Relaxed structures from a DFT study of these cases:
- a full inhibitor layer of hexamethyldisilazane (bound by SiMe3(NHSiMe3) → Si2C6H18N* + ½ H2) on bare W(110)
- an inhibitor layer of hexamethyldisilazane (bound by SiMe3(NHSiMe3) → Si2C6H18N* + ½ H2) on bare W(110)

They can include metastable forms and reference structures, such as a clean host or a free molecule. Learned potentials proposed many of the starting structures, and made any amorphous part.

A slab (C12H36N2Si4W84), relaxed in r2SCAN+rVV10 with the first 42 atoms held:
138
Lattice="12.9382 0 0 -5.9863 11.47 0 0 0 25" pbc="T T F"
W 3.862 0.273 6
W 11.586 0.819 6
W 6.373 1.365 6
W 1.159 1.912 6
W 8.883 2.458 6
W 3.669 3.004 6
W -1.545 3.55 6
W 6.179 4.096 6
W 0.965 4.643 6
W 8.69 5.189 6
W 3.476 5.735 6
W -1.738 6.281 6
W 5.986 6.827 6
W 0.772 7.374 6
W 8.497 7.92 6
W 3.283 8.466 6
W -1.931 9.012 6
W 5.793 9.558 6
W 0.579 10.104 6
W -4.635 10.651 6
W 3.09 11.197 6
W 0 0 8.235
W 7.724 0.546 8.235
W 2.51 1.092 8.235
W 10.235 1.639 8.235
W 5.021 2.185 8.235
W -0.193 2.731 8.235
W 7.531 3.277 8.235
W 2.317 3.823 8.235
W 10.042 4.37 8.235
W 4.828 4.916 8.235
W -0.386 5.462 8.235
W 7.338 6.008 8.235
W 2.124 6.554 8.235
W -3.09 7.101 8.235
W 4.635 7.647 8.235
W -0.579 8.193 8.235
W 7.145 8.739 8.235
W 1.931 9.285 8.235
W -3.283 9.832 8.235
W 4.441 10.378 8.235
W -0.772 10.924 8.235
W 0.777 7.363 10.445
W -4.642 10.64 10.434
W 3.858 0.27 10.473
W 11.583 0.806 10.492
W 6.375 1.361 10.472
W 1.163 1.907 10.471
W 8.867 2.455 10.463
W 3.674 3.006 10.467
W -1.561 3.54 10.481
W 6.182 4.098 10.467
W 0.963 4.64 10.465
W 8.701 5.203 10.489
W 3.475 5.735 10.463
W -1.74 6.281 10.489
W 5.986 6.83 10.473
W 8.499 7.92 10.486
W 3.29 8.483 10.483
W -1.944 9 10.476
W 5.795 9.56 10.478
W 0.582 10.105 10.476
W 3.094 11.215 10.508
W 2.542 1.121 12.616
W 5.01 2.197 12.636
W 7.539 3.281 12.596
W 10.054 4.37 12.637
W 4.822 4.896 12.621
W -0.399 5.473 12.643
W 7.321 6.013 12.633
W 2.11 6.543 12.592
W 4.646 7.622 12.63
W -0.609 8.178 12.612
W 7.154 8.738 12.632
W 1.912 9.279 12.61
W -3.292 9.828 12.634
W -0.783 10.973 12.629
W -5.943 11.446 12.62
W 7.705 0.541 12.723
W 10.258 1.62 12.748
W -0.139 2.785 12.658
W 2.336 3.828 12.652
W -3.151 7.063 12.82
W 4.407 10.301 12.802
C 12.05 1.343 14.085
C -1.68 9.634 14.258
H -0.416 2.334 14.514
H -0.947 8.766 14.513
H -1.138 10.521 14.706
H 6.88 0.392 14.805
Si 9.544 0.623 14.994
H 12.128 0.775 15.015
H 1.25 9.414 15.019
N 4.194 10.356 15.042
H -1.948 6.97 15.131
H 5.186 7.543 15.13
N -2.919 7.294 15.227
H 9.695 3.961 15.254
H 7.042 5.735 15.263
H 7.572 9.224 15.333
H 5.181 10.408 15.312
C 7.71 0.642 15.506
H 3.66 6.721 15.453
Si -2.873 9.034 15.612
H 7.514 1.67 15.824
C 4.348 7.474 15.843
H 1.384 7.877 15.866
C 1.657 8.933 15.922
H -4.64 10.739 15.862
C -4.602 9.654 15.986
C 10.047 4.5 16.143
H -1.8 4.555 16.089
Si 3.504 9.107 16.123
C 7.418 6.107 16.224
H 10.932 2.187 16.437
Si 9.26 6.153 16.376
H 6.994 7.097 16.387
H 1.567 11.447 16.358
C 10.322 1.306 16.605
H 4.775 7.082 16.77
H 1.134 9.384 16.769
H 9.786 3.886 17.007
H 7.017 5.443 16.997
H -4.836 9.415 17.031
H 10.962 0.545 17.058
H -1.58 10.476 17.12
H -0.982 8.823 17.224
C -1.89 9.426 17.168
H 9.55 1.556 17.337
C 3.854 9.63 17.888
C -3.316 6.659 18.146
H -2.45 9.289 18.091
H 4.925 9.757 18.071
H 3.355 10.559 18.169
H -2.25 6.776 18.349
H -3.823 7.576 18.449
H 3.503 8.844 18.563
H 9.25 5.859 18.794
